Au2GeSSe2 (Imm2)

This crystal was built from Cu2GeSSe2 (Imm2; itself a constructed crystal) by replacing Cu by Au.

Method
The geometry is from r2SCAN (our DFT code, 500 eV cutoff) under symmetry constraints. Values from the hybrid HSE06 (our DFT code), PBEsol (our DFT code) and the machine-learned potential PET-MAD-S 1.6 follow a separate relaxation.

Computing times, on virtual CPUs of a shared Intel Xeon server
Method | k-points | One run
r2SCAN (our DFT code) | 9×9×9 | 4 min on 2 CPUs
PBEsol (our DFT code) | 9×9×9 | 3 min on 2 CPUs
TASK (VASP) | 9×9×9 | not given
r2SCAN+SOC (our DFT code) | 9×9×9 | 8.3 min on 2 CPUs
HSEsol (our DFT code) | 9×9×9 | 4.5 min on 12 CPUs
HSE06 (our DFT code) | 9×9×9 | 3 min on 16 CPUs
PET-MAD-S 1.6 | n/a | under 1 s on 1 CPU
One run is the wall time to compute the 6-atom cell from scratch, at fixed geometry with those k-points, plus any analysis of its bands, orbitals and charges, which differs between methods.

A machine-learned potential finds that this structure, once disturbed, distorts and gains at least 38 meV per atom. The formation energy's elemental references include the S8 molecule. HSE06 tends to make a metal's bands too wide and its moments too large, so a GGA is often nearer to measurement. The density of states is a broadened average over interpolated bands, and can be 20% or more from the value at the Fermi level itself.

Properties
Property | Method and value
Formation energy (eV/atom) | r2SCAN gives −0.041, HSE06 gives −0.047, PBEsol gives −0.023, PET-MAD-S 1.6 gives −0.051
Volume per atom (Å³) | r2SCAN gives 24.17, HSE06 gives 24.15, PBEsol gives 23.43, PET-MAD-S 1.6 gives 23.94
Bulk modulus (GPa) | PET-MAD-S 1.6 gives 47
Density of states at E_F (states/eV per atom) | r2SCAN gives 0.37, HSE06 gives 0.13, PBEsol gives 0.42
Highest phonon at Γ (cm⁻¹) | r2SCAN gives 270, PBEsol gives 275, PET-MAD-S 1.6 gives 292

It has no band gap in r2SCAN, and the states at the Fermi level are mainly Se p and Au d. It has none in HSEsol or HSE06 either.

Stability
At 0 K, r2SCAN finds a vibration that is very soft or unstable.

Structure
{"space_group": "Imm2 (No. 44)", "abc_angstrom": [4.096, 12.187, 5.811], "angles": [90, 90, 90], "sites": [["S", "2b", 0, 0.5, 0.3028], ["Au", "4d", 0, 0.371, 0.9811], ["Ge", "2a", 0, 0, 0.019], ["Se", "4d", 0, 0.1671, 0.2323]]}